Relaxed point defects in Ag2Ga2TeSe3 (C2)

Each is one defect in a periodic cell, named by the atoms that it adds and removes. Nearby atoms may have rearranged, and its site needn't be the most stable one. Unless it was free, the lattice is the bulk crystal's, which may come from another functional.

Ga in place of one Se atom (Ag12Ga13Se17Te6, charge +2, atomic moments summing to 0.7 μB), relaxed in r2SCAN+rVV10:
48
Lattice="3.4959 -9.0156 5.4148 3.4959 9.0156 5.4148 -5.6373 0 10.9196" pbc="T T T"
Se 1.186 -1.613 3.853
Se 1.17 4.486 3.867
Ag -0.725 -0.022 4.771
Te 3.326 -4.503 5.397
Te 3.375 1.281 5.351
Te 3.472 7.43 5.524
Ag 1.447 3.118 6.112
Ag 1.335 -2.747 6.22
Se -0.448 1.416 7.007
Ga 4.072 -5.954 7.4
Ga 3.998 -0.084 7.5
Ga 4.043 5.842 7.523
Se 2.247 -7.377 8.201
Se 2.094 4.58 8.186
Se 2.101 -1.384 8.287
Ga 0.214 -6.127 8.748
Ga 0.106 -0.101 8.799
Ga 0.223 6 8.774
Se 4.547 1.492 9.279
Se -1.626 4.485 9.291
Se -1.644 -1.685 9.383
Ag -3.59 -0.082 10.095
Ag 2.53 2.937 10.241
Ag 2.757 -3.007 10.282
Te 0.69 -4.699 10.871
Te 0.669 7.381 10.935
Te 0.426 1.298 11.009
Ag 4.963 0.266 11.552
Ag -1.42 3.22 11.57
Ag -1.278 -2.967 11.67
Ga -3.16 1.347 12.33
Se 3.139 -1.488 12.387
Se 3.056 4.405 12.369
Ga 1.231 -6.114 12.975
Ga 1.19 5.833 12.968
Ga 1.252 -0.144 13.067
Se -0.551 -1.594 13.741
Se -0.776 4.567 13.686
Se -0.722 -7.326 13.769
Ga -2.511 -0.287 14.167
Ga -2.751 -6.033 14.251
Ga -2.651 6.012 14.274
Se 1.879 1.428 14.8
Ag -0.143 2.88 15.67
Ag -0.015 -3.136 15.835
Ag 2.185 0.164 17.118
Se 0.243 4.417 17.789
Se 0.259 -1.499 17.883

Ga in place of one Se atom (Ag12Ga13Se17Te6, charge -2, atomic moments summing to 0.5 μB), relaxed in r2SCAN+rVV10:
48
Lattice="3.4959 -9.0156 5.4148 3.4959 9.0156 5.4148 -5.6373 0 10.9196" pbc="T T T"
Se 1.155 -1.69 4.055
Ag -0.765 0.027 4.717
Te 3.515 -4.726 5.48
Ag 1.5 2.974 5.994
Ag 1.434 -3.144 6.238
Se -0.465 1.431 6.976
Ga 4.038 -0.058 7.563
Ga 4.052 5.992 7.569
Ga 4.149 -6.188 7.676
Se 2.103 4.608 8.028
Se 2.077 -1.41 8.119
Se 2.023 -7.39 8.186
Ga 0.187 5.899 8.725
Ga 0.063 -6.191 8.79
Ga 0.13 -0.139 8.757
Se -1.753 -1.578 9.304
Se -1.66 4.442 9.262
Se 4.496 -4.426 9.399
Se 4.675 1.444 9.368
Ag -3.276 0.537 10.146
Ag 2.739 3.104 10.087
Ag 2.622 -2.777 10.28
Te 0.639 -4.638 10.814
Te 0.759 1.298 10.847
Te 0.696 7.291 10.864
Ag -1.623 2.698 11.241
Ag 5.228 0.005 11.531
Ag -1.39 -2.909 11.574
Se 2.943 4.355 12.42
Se 3.155 -1.454 12.45
Ga -3.275 1.325 12.495
Ga 1.184 -6.088 12.894
Ga 1.177 -0.137 12.996
Ga 1.086 5.811 12.995
Se -0.792 -7.394 13.4
Se -0.901 4.46 13.397
Se -0.606 -1.582 13.7
Ga -2.655 -0.241 14.146
Ga -2.643 -6.072 14.256
Ga -2.65 5.881 14.387
Se 1.646 1.46 14.768
Ag -0.295 3.184 15.608
Ag -0.061 -3.027 15.835
Te -2.12 1.219 16.314
Te -1.778 7.462 16.329
Ag 2.083 -0.071 16.853
Se 0.194 4.451 17.873
Se 0.233 -1.567 18.009

Ga in place of one Te atom (Ag12Ga13Se18Te5, charge +1), relaxed in r2SCAN+rVV10:
48
Lattice="3.4959 -9.0156 5.4148 3.4959 9.0156 5.4148 -5.6373 0 10.9196" pbc="T T T"
Se 1.207 -1.704 3.891
Se 1.269 4.387 4.084
Ag -0.703 -0.026 4.667
Ga 3.449 -4.755 5.429
Te 3.482 1.327 5.418
Te 3.472 7.426 5.416
Ag 1.513 -2.973 6.119
Ag 1.432 2.92 6.325
Se -0.54 1.344 6.987
Ga 4.02 -0.089 7.53
Ga 3.933 5.882 7.453
Ga 4.047 -5.887 7.586
Se 2.157 -7.368 8.135
Se 2.111 -1.447 8.175
Se 2.017 4.604 8.227
Ga 0.181 -6.159 8.801
Ga 0.123 -0.153 8.786
Ga 0.066 5.916 8.831
Se 4.701 1.436 9.304
Se -1.692 -1.63 9.355
Ag 2.787 -3.043 10.163
Ag -3.564 0.065 10.163
Ag 2.73 2.949 10.156
Te 0.669 -4.674 10.879
Te 0.65 1.306 10.875
Te 0.656 7.409 10.884
Ag -1.447 -3.054 11.588
Ag 4.879 0.071 11.597
Ag -1.41 2.971 11.594
Se 3.008 -1.624 12.402
Se -3.384 1.454 12.443
Se 3.131 4.389 12.368
Ga 1.257 5.906 12.929
Ga 1.135 -6.16 12.961
Ga 1.189 -0.147 12.965
Se -0.692 4.598 13.541
Se -0.836 -7.364 13.632
Se -0.799 -1.441 13.572
Ga -2.732 -5.887 14.184
Ga -2.697 -0.073 14.219
Ga -2.614 5.879 14.297
Se 1.686 -4.615 14.797
Se 1.865 1.336 14.77
Ag -0.092 2.922 15.453
Ag -0.199 -2.97 15.623
Ag 2.03 -0.015 17.108
Se 0.06 4.394 17.681
Se 0.122 -1.712 17.857

Ga in place of one Te atom (Ag12Ga13Se18Te5, charge -3), relaxed in r2SCAN+rVV10:
48
Lattice="3.4959 -9.0156 5.4148 3.4959 9.0156 5.4148 -5.6373 0 10.9196" pbc="T T T"
Se 1.055 -1.503 3.719
Se 1.089 4.352 3.879
Ag -0.869 -0.093 4.954
Te 3.448 1.183 5.424
Te 3.408 7.335 5.388
Ga 3.237 -4.483 5.526
Ag 1.485 -2.807 5.958
Ag 1.574 3.096 6.108
Se -0.374 1.446 7.016
Se -0.369 -4.548 7.06
Ga 3.809 -6.027 7.252
Ga 4.075 5.851 7.431
Ga 4.003 -0.197 7.598
Se 1.988 -1.471 8.173
Se 2.183 4.534 8.208
Se 2.087 -7.545 8.288
Ga 0.168 5.801 8.71
Ga 0.181 -6.187 8.783
Ga 0.142 -0.089 8.833
Se 4.753 1.432 9.182
Se -1.737 -1.542 9.351
Ag 2.744 -3.013 10.196
Ag -3.675 0.096 10.269
Ag 2.959 3.004 10.272
Te 0.662 -4.725 10.891
Te 0.72 1.419 10.894
Te 0.605 7.188 10.906
Ag 4.911 0.216 11.485
Ag -1.422 3.084 11.523
Ag -1.38 -2.938 11.562
Se 3.07 -1.568 12.401
Se -3.304 1.478 12.461
Ga 1.193 -6.206 12.975
Ga 1.201 -0.115 12.965
Ga 1.184 5.793 13.058
Se -0.74 -7.474 13.54
Se -0.676 -1.463 13.637
Se -0.797 4.525 13.648
Ga -2.656 -0.117 14.129
Ga -2.76 5.842 14.234
Ga -2.428 -5.867 14.503
Se 1.729 -4.572 14.698
Se 1.78 1.41 14.773
Ag -0.412 -3.239 15.634
Ag -0.2 2.963 15.695
Ag 2.072 -0.066 16.981
Se 0.155 -1.7 17.814
Se 0.267 4.41 17.824

Ga in place of one Te atom (Ag12Ga13Se18Te5, charge -2, atomic moments summing to 0.5 μB), relaxed in r2SCAN+rVV10:
48
Lattice="3.4959 -9.0156 5.4148 3.4959 9.0156 5.4148 -5.6373 0 10.9196" pbc="T T T"
Se 1.035 -1.516 3.785
Se 1.139 4.369 3.871
Ag -0.875 0.007 4.938
Ga 3.469 -4.777 5.427
Te 3.463 1.196 5.42
Te 3.463 7.307 5.416
Ag 2.071 -2.775 5.842
Ag 1.529 3.035 6.09
Se -0.203 -4.48 7.011
Se -0.439 1.477 7.065
Ga 3.903 -6.086 7.35
Ga 4 5.839 7.5
Ga 3.993 -0.16 7.605
Se 2.096 -7.546 8.237
Se 2.037 -1.492 8.156
Se 2.048 4.534 8.179
Ga 0.203 -6.164 8.725
Ga 0.147 -0.127 8.795
Ga 0.049 5.806 8.76
Se -1.709 -1.59 9.348
Se 4.583 1.438 9.28
Ag 2.733 -3.051 10.193
Ag -3.631 0.061 10.258
Ag 2.755 3.098 10.302
Te 0.655 -4.756 10.885
Te 0.656 1.36 10.878
Te 0.653 7.206 10.885
Ag 4.937 0.086 11.503
Ag -1.433 3.106 11.47
Ag -1.411 -3.03 11.572
Se 3.031 -1.595 12.404
Se -3.268 1.438 12.466
Ga 1.117 -6.165 13.042
Ga 1.178 -0.129 12.954
Ga 1.283 5.798 13
Se -0.782 -7.533 13.541
Se -0.711 -1.485 13.607
Se -0.719 4.533 13.592
Ga -2.67 -0.153 14.145
Ga -2.678 5.843 14.242
Ga -2.601 -6.064 14.405
Se 1.766 1.466 14.691
Se 1.535 -4.476 14.752
Ag -0.212 2.997 15.668
Ag -0.715 -2.822 15.893
Ag 2.198 0.028 16.842
Se 0.285 -1.523 17.949
Se 0.184 4.371 17.866

Ga in place of one Ag atom (Ag11Ga13Se18Te6, charge +2), loosely relaxed in r2SCAN+rVV10:
48
Lattice="3.4959 -9.0156 5.4148 3.4959 9.0156 5.4148 -5.6373 0 10.9196" pbc="T T T"
Se 1.168 4.454 3.907
Se 1.015 -1.463 3.963
Ga -0.86 -0.031 4.747
Te 3.472 -4.725 5.474
Ag 1.444 -2.987 6.093
Ag 1.462 3.04 6.101
Se -0.454 1.316 6.82
Ga 4.08 -0.117 7.524
Ga 3.931 5.899 7.506
Ga 4.092 -6.121 7.58
Se 2.139 -1.453 8.098
Se 2.058 4.55 8.162
Se 2.115 -7.51 8.289
Ga 0.211 -0.189 8.743
Ga 0.123 5.887 8.653
Ga 0.073 -6.154 8.832
Se -1.671 -1.577 9.311
Se 4.655 1.393 9.336
Se -1.662 4.386 9.282
Ag 2.736 -2.954 10.156
Ag -3.569 0.048 10.22
Ag 2.713 2.974 10.168
Te 0.653 -4.631 10.841
Te 0.62 1.318 10.822
Te 0.69 7.351 10.83
Ag -1.407 -2.942 11.566
Ag 4.972 0.034 11.58
Ag -1.386 3.056 11.561
Se 3.003 -1.547 12.366
Se 3.079 4.36 12.389
Se -3.299 -4.526 12.541
Se -3.262 1.411 12.467
Ga 1.155 -6.119 12.886
Ga 1.118 -0.127 12.948
Ga 1.289 5.858 13.001
Se -0.721 -7.439 13.601
Se -0.799 -1.452 13.642
Se -0.699 4.609 13.551
Ga -2.626 5.918 14.227
Ga -2.664 -6.133 14.262
Ga -2.629 -0.019 14.305
Se 1.732 1.409 14.747
Ag -0.1 -3.035 15.645
Ag -0.068 3.172 15.658
Te -2.121 7.364 16.34
Te -2.072 1.394 16.388
Ag 2.136 0.069 16.979
Se 0.266 -1.594 17.841

Ga in place of one Ag atom (Ag11Ga13Se18Te6, charge +1, atomic moments summing to 0.7 μB), relaxed in r2SCAN+rVV10:
48
Lattice="3.4959 -9.0156 5.4148 3.4959 9.0156 5.4148 -5.6373 0 10.9196" pbc="T T T"
Se 1.133 -1.631 3.821
Se 1.146 4.434 3.885
Ga -0.646 0.034 4.784
Te 3.469 -4.711 5.443
Te 3.493 1.343 5.416
Ag 1.448 -2.949 6.087
Ag 1.413 3.005 6.098
Se -0.516 1.433 7.023
Ga 4.042 -6.129 7.543
Ga 4.03 -0.106 7.514
Ga 4 5.799 7.453
Se 2.093 -1.43 8.12
Se 2.066 4.532 8.142
Se 2.077 -7.463 8.208
Ga 0.161 5.901 8.702
Ga 0.098 -6.124 8.801
Ga 0.169 -0.142 8.793
Se -1.692 -1.579 9.329
Se 4.621 1.4 9.325
Ag 2.72 -2.97 10.151
Ag -3.589 0.031 10.241
Ag 2.703 3.002 10.191
Te 0.738 7.376 10.824
Te 0.666 -4.662 10.87
Te 0.639 1.324 10.877
Ag -1.39 3.059 11.545
Ag -1.38 -2.951 11.56
Ag 4.987 0.019 11.561
Se 3.033 -1.568 12.372
Se 3.056 4.418 12.398
Se -3.272 1.421 12.455
Ga 1.14 -6.063 13.004
Ga 1.173 -0.13 12.967
Ga 1.233 5.897 12.976
Se -0.729 -7.444 13.628
Se -0.751 -1.452 13.614
Se -0.723 4.605 13.56
Ga -2.64 -0.092 14.235
Ga -2.656 5.909 14.22
Ga -2.676 -6.158 14.255
Se 1.773 1.413 14.75
Se 1.798 -4.527 14.763
Ag -0.112 3.082 15.616
Ag -0.143 -2.958 15.686
Te -2.127 7.32 16.334
Ag 2.182 0.069 16.978
Se 0.255 -1.55 17.867
Se 0.248 4.39 17.874

One Ag vacancy (Ag23Ga24Se36Te12, charge -1), relaxed in r2SCAN+rVV10:
95
Lattice="-12.629 6.0104 0.09 0.6772 9.0156 10.8746 -0.6772 9.0156 -10.8746" pbc="T T T"
Se -8.427 13.592 -8.09
Se -2.029 10.509 -7.923
Ga -3.962 11.87 -7.508
Ga -10.404 14.873 -7.472
Se -5.855 10.441 -6.928
Se -12.351 13.57 -6.944
Ag -7.771 12.045 -6.064
Te -3.189 7.45 -5.476
Te -9.851 10.366 -5.377
Te -3.515 13.344 -5.401
Te -9.84 16.348 -5.383
Ag -5.362 8.943 -4.761
Ag -11.891 12.157 -4.786
Ag -5.542 15.068 -4.709
Ag -11.972 17.969 -4.645
Se -1.257 10.313 -4.003
Se -1.112 4.457 -3.861
Se -7.401 7.469 -3.842
Se -7.459 13.448 -3.831
Ga -2.975 5.96 -3.368
Ga -9.278 8.915 -3.291
Ga -2.939 11.877 -3.32
Ga -9.32 14.907 -3.285
Se -4.889 4.613 -2.702
Se -4.915 10.587 -2.706
Se -4.902 16.603 -2.667
Se -11.24 19.588 -2.669
Se -11.205 7.596 -2.634
Se -11.248 13.593 -2.648
Ga -0.558 8.941 -2.154
Ga -0.523 2.904 -2.1
Ga -6.838 5.9 -2.074
Ga -6.831 11.899 -2.065
Ga -0.522 14.909 -2.088
Ga -6.841 17.918 -2.046
Se -2.361 7.431 -1.524
Se -8.687 10.446 -1.497
Se -2.37 13.438 -1.543
Se -8.686 16.444 -1.5
Ag -4.263 3.054 -0.663
Ag -4.283 9.054 -0.66
Ag -10.607 6.039 -0.587
Ag -10.612 12.054 -0.615
Ag -4.267 15.063 -0.618
Ag -10.592 18.07 -0.614
Te -0.006 4.304 0.032
Te -6.321 7.321 0.049
Te -0.005 10.339 -0.018
Te -6.315 13.341 0.047
Te -0.024 16.346 0.016
Te -6.307 19.361 0.052
Ag -2.046 6.04 0.696
Ag -8.361 9.056 0.74
Ag -2.043 12.054 0.696
Ag -8.356 15.059 0.74
Ag -8.358 21.081 0.732
Ag -1.996 18.154 0.819
Se -3.946 4.409 1.598
Se -10.259 7.445 1.632
Se -3.953 10.43 1.591
Se -10.268 13.436 1.627
Se -3.925 16.451 1.6
Se -10.266 19.458 1.625
Ga -5.802 5.872 2.154
Ga -12.165 8.84 2.225
Ga -5.772 11.928 2.167
Ga -12.112 14.912 2.181
Ga -5.765 17.921 2.164
Ga -12.095 20.939 2.236
Se -1.41 7.582 2.741
Se -1.41 13.59 2.725
Se -7.712 10.606 2.777
Se -7.716 16.608 2.775
Ga -3.346 8.894 3.374
Ga -9.674 11.885 3.405
Ga -3.292 14.961 3.438
Ga -9.655 17.92 3.397
Se -5.199 7.432 3.924
Se -5.163 13.476 3.945
Se -11.497 10.412 3.982
Se -11.504 16.451 3.963
Ag -0.779 6.025 4.775
Ag -7.119 9.039 4.814
Ag -0.774 12.077 4.792
Ag -7.091 15.072 4.826
Te -2.813 10.339 5.476
Te -9.13 13.342 5.496
Ag -4.859 12.06 6.161
Ag -11.165 15.068 6.204
Se -0.448 7.432 7.001
Se -6.769 10.434 7.042
Ga -2.284 8.901 7.584
Ga -8.625 11.893 7.601
Se -1.666 10.427 9.372
Se -8.012 13.45 9.365
